Relaxed structures from a DFT study of a Si vacancy near the interface of pseudomorphic Si0.5Ge0.5 on Si(001)

They can include metastable forms and reference structures, such as a clean host or a free molecule. Learned potentials proposed many of the starting structures, and made any amorphous part.

A periodic cell (Ge120Si359, charge -2), relaxed in HSE06:
479
Lattice="12.174 12.174 0 -12.174 12.174 0 0 0 33.1968" pbc="T T T"
Si -0.576 1.822 0.682
Ge -1.825 5.474 0.676
Ge 1.836 6.671 0.723
Si -6.706 7.973 0.695
Si 5.467 7.97 0.692
Ge -3.055 9.165 0.711
Ge 9.12 9.166 0.707
Ge 0.629 10.314 0.705
Si -7.902 11.578 0.733
Si 4.27 11.577 0.731
Ge -4.264 12.775 0.697
Ge 7.912 12.774 0.695
Si -0.58 13.997 0.681
Si -9.126 15.198 0.738
Si 3.049 15.204 0.742
Si -5.499 16.444 0.676
Si 6.675 16.445 0.677
Ge -1.826 17.65 0.674
Ge 1.838 18.85 0.725
Ge 0.633 22.49 0.709
Ge -1.165 3.632 2.112
Si 2.422 4.818 2.121
Ge -6.093 6.117 2.061
Ge 6.08 6.116 2.059
Ge -2.379 7.321 2.144
Si 1.232 8.5 2.131
Si -7.272 9.772 2.105
Si 4.9 9.769 2.1
Si -3.691 10.968 2.134
Si 8.487 10.968 2.132
Ge -12.135 12.204 2.124
Ge 0.03 12.2 2.119
Si -8.512 13.387 2.121
Si 3.659 13.387 2.117
Ge -4.918 14.634 2.118
Ge 7.257 14.633 2.115
Ge -1.17 15.809 2.11
Si 2.425 17.001 2.127
Ge -2.379 19.498 2.139
Si 1.239 20.679 2.137
Ge -3.038 3.048 3.533
Si 0.642 4.26 3.538
Ge 4.239 5.477 3.511
Ge -4.27 6.737 3.541
Si -0.525 7.881 3.536
Ge -9.105 9.166 3.526
Ge 3.063 9.155 3.513
Si -5.486 10.373 3.523
Si 6.689 10.37 3.515
Ge -1.852 11.563 3.518
Ge 10.327 11.566 3.517
Si -10.294 12.799 3.532
Si 1.871 12.797 3.521
Si -6.722 13.97 3.53
Si 5.451 13.972 3.524
Ge -3.04 15.224 3.535
Si 0.636 16.442 3.532
Ge 4.241 17.669 3.521
Ge -4.268 18.91 3.537
Si -0.526 20.062 3.53
Si 0.047 6.067 4.908
Si 3.655 7.313 4.908
Si -4.882 8.575 4.908
Si 7.294 8.575 4.903
Ge -1.175 9.707 4.918
Si -9.683 11.023 4.93
Si 2.476 11.013 4.908
Si -6.081 12.182 4.916
Si 6.092 12.18 4.904
Si 0.038 18.25 4.901
Si 3.668 19.507 4.93
Ge -1.164 21.888 4.917
Ge 1.25 2.436 4.971
Ge -3.663 4.88 4.979
Ge -2.444 13.392 5.006
Ge 9.738 13.395 5.007
Ge 1.231 14.609 4.954
Ge -7.295 15.799 4.961
Ge 4.872 15.8 4.952
Ge -3.667 17.057 4.981
Ge 1.871 6.655 6.341
Ge -6.682 7.946 6.333
Ge 5.482 7.91 6.296
Ge -3.049 9.098 6.337
Ge 0.654 10.429 6.341
Si -7.884 11.62 6.312
Si 4.277 11.606 6.279
Si -4.318 12.803 6.348
Si 7.857 12.801 6.338
Ge 1.859 18.853 6.329
Ge -3.04 21.276 6.327
Ge 0.663 22.609 6.35
Si -0.58 1.823 6.394
Ge -1.761 5.481 6.364
Si -0.591 13.999 6.388
Si -9.107 15.235 6.402
Si 3.047 15.239 6.375
Si -5.473 16.397 6.377
Si 6.695 16.403 6.366
Ge -1.764 17.66 6.363
Si -1.154 3.633 7.748
Ge 1.211 8.53 7.743
Ge 4.861 9.788 7.704
Ge -3.615 10.998 7.741
Ge 8.564 11 7.733
Ge 3.669 13.395 7.749
Si -4.887 14.6 7.747
Si 7.274 14.599 7.729
Si -1.18 15.803 7.743
Si 0.034 0.054 7.808
Si 2.515 4.853 7.794
Si -2.444 7.285 7.768
Ge -7.273 9.835 7.77
Si 0.016 12.22 7.793
Ge -8.463 13.41 7.801
Si 2.474 17.034 7.755
Ge -6.08 18.239 7.764
Ge 6.091 18.238 7.763
Si -2.441 19.47 7.765
Ge 1.226 20.72 7.76
Si -4.247 6.71 9.133
Si -1.784 11.556 9.148
Ge -3.03 15.203 9.12
Ge 9.145 15.199 9.091
Si -4.237 18.877 9.122
Ge 0.666 4.239 9.185
Si 4.308 5.425 9.215
Ge -0.637 7.907 9.193
Ge -9.113 9.18 9.21
Ge 3.043 9.158 9.184
Ge 6.711 10.377 9.158
Si 10.4 11.558 9.152
Si -10.322 12.81 9.186
Si 1.83 12.8 9.162
Si -6.633 14.074 9.224
Si 5.493 14.051 9.155
Ge 0.64 16.42 9.162
Si 4.252 17.629 9.161
Ge -0.633 20.089 9.192
Ge -5.429 10.47 9.256
Ge -3.652 4.883 10.526
Si 2.405 11.004 10.538
Si 4.835 15.824 10.544
Ge -3.7 17.065 10.538
Si 1.332 2.429 10.611
Si 0.051 6.081 10.575
Ge 3.673 7.271 10.584
Ge -4.854 8.514 10.576
Ge 7.325 8.504 10.568
Si -1.257 9.758 10.558
Si -9.716 11.036 10.574
Ge 6.119 12.247 10.583
Ge -2.429 13.342 10.579
Ge 9.767 13.367 10.566
Si 1.279 14.592 10.569
Si 0.034 18.253 10.567
Ge 3.665 19.444 10.599
Si -1.236 21.941 10.568
Si -7.188 15.846 10.657
Ge -5.916 12.377 10.755
Ge 0.586 10.372 11.942
Ge -1.804 17.635 11.929
Ge 0.621 22.556 11.947
Ge -0.529 1.815 11.983
Ge -1.794 5.498 11.955
Si 1.839 6.635 11.978
Si -6.679 7.896 11.982
Si 5.499 7.883 11.972
Si -3.05 9.196 11.968
Si 9.142 9.182 11.965
Ge 4.218 11.613 11.954
Ge -7.887 11.663 11.991
Si 7.954 12.799 12.015
Ge -0.557 14.003 11.959
Si -9.032 15.235 11.991
Si 3.047 15.231 11.959
Ge 6.668 16.402 11.959
Si 1.814 18.808 11.968
Ge -5.302 16.233 12.196
Si -4.082 13.036 12.289
Ge 1.216 8.483 13.339
Ge 4.896 9.731 13.334
Ge 1.213 20.655 13.344
Ge -1.206 3.657 13.417
Si 2.459 4.849 13.377
Ge -2.498 7.344 13.368
Ge -7.268 9.746 13.355
Si -3.592 11.002 13.355
Si 8.59 10.986 13.357
Si -12.113 12.177 13.406
Si -0.041 12.158 13.381
Si 3.634 13.439 13.352
Si -8.319 13.511 13.421
Si 7.333 14.599 13.379
Ge -1.544 15.708 13.396
Si 2.321 16.987 13.362
Ge -6.109 18.232 13.377
Ge 6.014 18.242 13.419
Ge -2.503 19.485 13.352
Si -3.902 14.874 14.141
Ge -10.227 12.83 14.743
Ge 1.805 12.789 14.733
Si 0.436 16.38 14.693
Si 0.652 4.271 14.763
Si 4.238 5.446 14.801
Si -4.295 6.66 14.792
Ge -0.639 7.94 14.806
Ge 3.067 9.074 14.792
Ge -5.422 10.411 14.782
Ge 6.75 10.377 14.764
Si -1.825 11.546 14.78
Si 10.398 11.568 14.753
Ge 5.473 14.004 14.771
Ge -6.361 14.122 14.806
Si 9.1 15.238 14.779
Si 4.136 17.601 14.78
Si -4.294 18.806 14.788
Ge -0.655 20.107 14.789
Ge 3.065 21.251 14.788
Ge -2.646 13.478 15.948
Si -3.788 16.815 15.926
Ge 1.225 2.461 16.196
Si -3.677 4.861 16.163
Ge 0.008 6.061 16.193
Si 3.654 7.24 16.192
Ge -4.877 8.499 16.188
Ge 7.315 8.477 16.179
Si -1.235 9.776 16.191
Ge 2.428 10.949 16.191
Ge -9.73 10.951 16.201
Si -6.101 12.2 16.219
Si 6.076 12.172 16.187
Ge 9.721 13.387 16.156
Ge 1.138 14.638 16.159
Si -7.317 15.828 16.194
Si 4.826 15.838 16.166
Ge -0.061 18.193 16.158
Si 3.62 19.407 16.187
Si -1.238 21.951 16.178
Si -1.991 17.523 17.408
Si -0.768 13.997 17.453
Si 3.019 15.22 17.539
Si 6.663 16.435 17.523
Si -5.493 16.454 17.518
Si 1.792 18.84 17.548
Si -0.624 1.824 17.57
Si -1.865 5.449 17.555
Si 1.843 6.695 17.583
Si -6.744 7.879 17.555
Si 5.451 7.889 17.562
Si -3.03 9.132 17.571
Si 0.568 10.348 17.57
Si -7.892 11.56 17.58
Si 4.275 11.565 17.566
Si -4.276 12.749 17.559
Si 7.88 12.766 17.557
Si -9.105 15.229 17.579
Si -3.03 21.302 17.559
Si 0.571 22.522 17.557
Si -2.469 19.398 18.829
Si -1.243 3.642 18.925
Si 2.434 4.865 18.939
Si -2.439 7.291 18.912
Si 1.202 8.523 18.921
Si -7.326 9.715 18.918
Si 4.856 9.726 18.913
Si -3.672 10.944 18.929
Si 8.506 10.943 18.916
Si -0.077 12.203 18.86
Si 12.156 12.17 18.922
Si -8.524 13.387 18.926
Si 3.627 13.394 18.901
Si -4.895 14.606 18.879
Si 7.276 14.608 18.896
Si -1.288 15.805 18.861
Si 2.413 17.031 18.915
Si -6.094 18.248 18.917
Si 6.068 18.245 18.914
Si 1.185 20.677 18.896
Si 1.772 12.788 20.23
Si 0.555 16.416 20.23
Si -0.652 20.034 20.224
Si 0.593 4.256 20.278
Si 4.259 5.475 20.289
Si -4.274 6.688 20.269
Si -0.618 7.897 20.28
Si 3.027 9.134 20.277
Si -5.496 10.322 20.279
Si 6.681 10.333 20.275
Si -1.848 11.559 20.276
Si 10.328 11.558 20.276
Si -10.359 12.778 20.274
Si -6.697 14.001 20.273
Si 5.453 14.001 20.266
Si -3.082 15.206 20.259
Si 9.101 15.207 20.273
Si 4.241 17.639 20.275
Si -4.27 18.866 20.26
Si 3.012 21.29 20.265
Si 1.201 2.427 21.634
Si -3.669 4.863 21.633
Si -0.01 6.077 21.643
Si 3.641 7.305 21.637
Si -4.884 8.506 21.64
Si 7.298 8.511 21.632
Si -1.231 9.732 21.63
Si -9.759 10.945 21.628
Si 2.401 10.969 21.612
Si -6.102 12.164 21.626
Si 6.068 12.17 21.622
Si -2.461 13.388 21.628
Si 9.717 13.383 21.636
Si 1.183 14.606 21.608
Si -7.313 15.819 21.642
Si 4.852 15.82 21.637
Si -3.669 17.037 21.622
Si -0.023 18.239 21.612
Si 3.632 19.469 21.629
Si -1.242 21.877 21.6
Si -0.627 1.82 22.992
Si 3.03 3.038 22.994
Si -1.841 5.471 22.996
Si 1.817 6.692 22.998
Si -6.714 7.901 22.993
Si 5.469 7.909 22.993
Si -3.055 9.122 22.994
Si 9.12 9.121 22.99
Si 0.593 10.344 22.99
Si -7.929 11.557 22.986
Si 4.234 11.568 22.977
Si -4.278 12.772 22.992
Si 7.891 12.774 22.992
Si -0.631 13.995 22.985
Si 3.013 15.211 22.977
Si -5.487 16.432 22.996
Si 6.68 16.43 22.995
Si -1.843 17.642 22.985
Si 1.802 18.855 22.979
Si 0.582 22.5 22.973
Si -7.317 9.733 24.348
Si 4.854 9.741 24.34
Si 8.509 10.949 24.35
Si -0.017 12.172 24.349
Si 12.155 12.158 24.341
Si -8.535 13.383 24.348
Si 3.633 13.391 24.343
Si 2.417 17.036 24.346
Si 1.2 20.684 24.342
Si -1.229 3.646 24.356
Si 2.426 4.864 24.355
Si 6.077 6.083 24.356
Si -2.445 7.298 24.357
Si 1.206 8.521 24.353
Si -3.664 10.949 24.354
Si -4.879 14.602 24.352
Si 7.292 14.603 24.353
Si -1.23 15.821 24.35
Si 6.072 18.254 24.357
Si -2.444 19.469 24.35
Si 0.598 4.26 25.715
Si 4.253 5.472 25.715
Si -4.271 6.689 25.716
Si -0.619 7.912 25.717
Si 3.035 9.129 25.708
Si -5.491 10.34 25.712
Si 6.681 10.344 25.707
Si -1.839 11.562 25.715
Si 10.334 11.56 25.713
Si -10.364 12.775 25.703
Si 1.812 12.783 25.708
Si -6.707 13.994 25.709
Si 5.462 13.997 25.706
Si -3.053 15.21 25.714
Si 9.12 15.21 25.716
Si 0.595 16.433 25.712
Si 4.245 17.643 25.71
Si -4.268 18.864 25.715
Si -0.621 20.082 25.713
Si 3.029 21.297 25.703
Si 1.21 2.432 27.068
Si -3.66 4.863 27.077
Si -0.007 6.087 27.078
Si 3.643 7.302 27.069
Si -4.879 8.517 27.074
Si 7.295 8.519 27.07
Si -1.226 9.739 27.078
Si -9.748 10.953 27.063
Si 2.428 10.958 27.066
Si -6.096 12.169 27.069
Si 6.077 12.172 27.067
Si -2.441 13.388 27.079
Si 9.732 13.387 27.078
Si 1.211 14.611 27.072
Si -7.309 15.819 27.073
Si 4.862 15.821 27.073
Si -3.658 17.036 27.076
Si -0.008 18.26 27.077
Si 3.639 19.473 27.066
Si -1.227 21.91 27.075
Si -0.61 1.825 28.434
Si 3.038 3.042 28.431
Si -1.833 5.475 28.438
Si 1.821 6.699 28.436
Si -6.707 7.903 28.427
Si 5.47 7.904 28.428
Si -3.055 9.13 28.438
Si 9.119 9.131 28.436
Si 0.607 10.353 28.431
Si -7.922 11.562 28.427
Si 4.253 11.565 28.43
Si -4.272 12.779 28.434
Si 7.901 12.78 28.433
Si -0.61 14 28.436
Si 3.038 15.218 28.435
Si -5.483 16.426 28.438
Si 6.689 16.427 28.438
Si -1.832 17.649 28.438
Si 1.82 18.872 28.436
Si 0.605 22.524 28.428
Si -1.215 3.65 29.798
Si 2.438 4.872 29.793
Si 6.078 6.08 29.793
Si -2.447 7.302 29.796
Si 1.217 8.532 29.794
Si -7.309 9.733 29.781
Si 4.866 9.734 29.782
Si -3.658 10.961 29.799
Si 8.516 10.961 29.798
Si -12.163 12.177 29.795
Si 0.011 12.179 29.798
Si -8.526 13.39 29.791
Si 3.648 13.391 29.794
Si -4.877 14.6 29.803
Si 7.297 14.601 29.803
Si -1.215 15.825 29.8
Si 2.438 17.048 29.796
Si 6.077 18.254 29.794
Si -2.446 19.477 29.795
Si 1.217 20.706 29.793
Si -0.614 7.919 31.144
Si -5.492 10.348 31.149
Si 6.682 10.349 31.149
Si -1.82 11.575 31.147
Si 10.356 11.574 31.146
Si -0.614 20.094 31.143
Si 0.62 4.255 31.154
Si 4.259 5.479 31.168
Si -4.277 6.695 31.157
Si -9.125 9.135 31.155
Si 3.049 9.134 31.155
Si -10.337 12.78 31.168
Si 1.837 12.782 31.172
Si -6.711 14.001 31.163
Si 5.464 14.002 31.165
Si -3.043 15.211 31.156
Si 9.131 15.21 31.155
Si 0.621 16.43 31.157
Si 4.259 17.655 31.17
Si -4.277 18.869 31.156
Si 1.242 2.437 32.531
Si -3.685 4.855 32.505
Si 0.009 6.092 32.485
Si 3.671 7.32 32.521
Si -4.894 8.525 32.512
Si 7.28 8.525 32.511
Si -1.217 9.748 32.496
Si -9.696 10.96 32.529
Si 2.477 10.959 32.529
Si -6.117 12.166 32.513
Si 6.058 12.166 32.513
Si -2.403 13.397 32.519
Si 9.773 13.397 32.519
Si 1.242 14.614 32.536
Si -7.326 15.822 32.537
Si 4.848 15.824 32.539
Si -3.686 17.03 32.504
Si 0.01 18.269 32.487
Si 3.673 19.496 32.522
Si -1.214 21.924 32.497
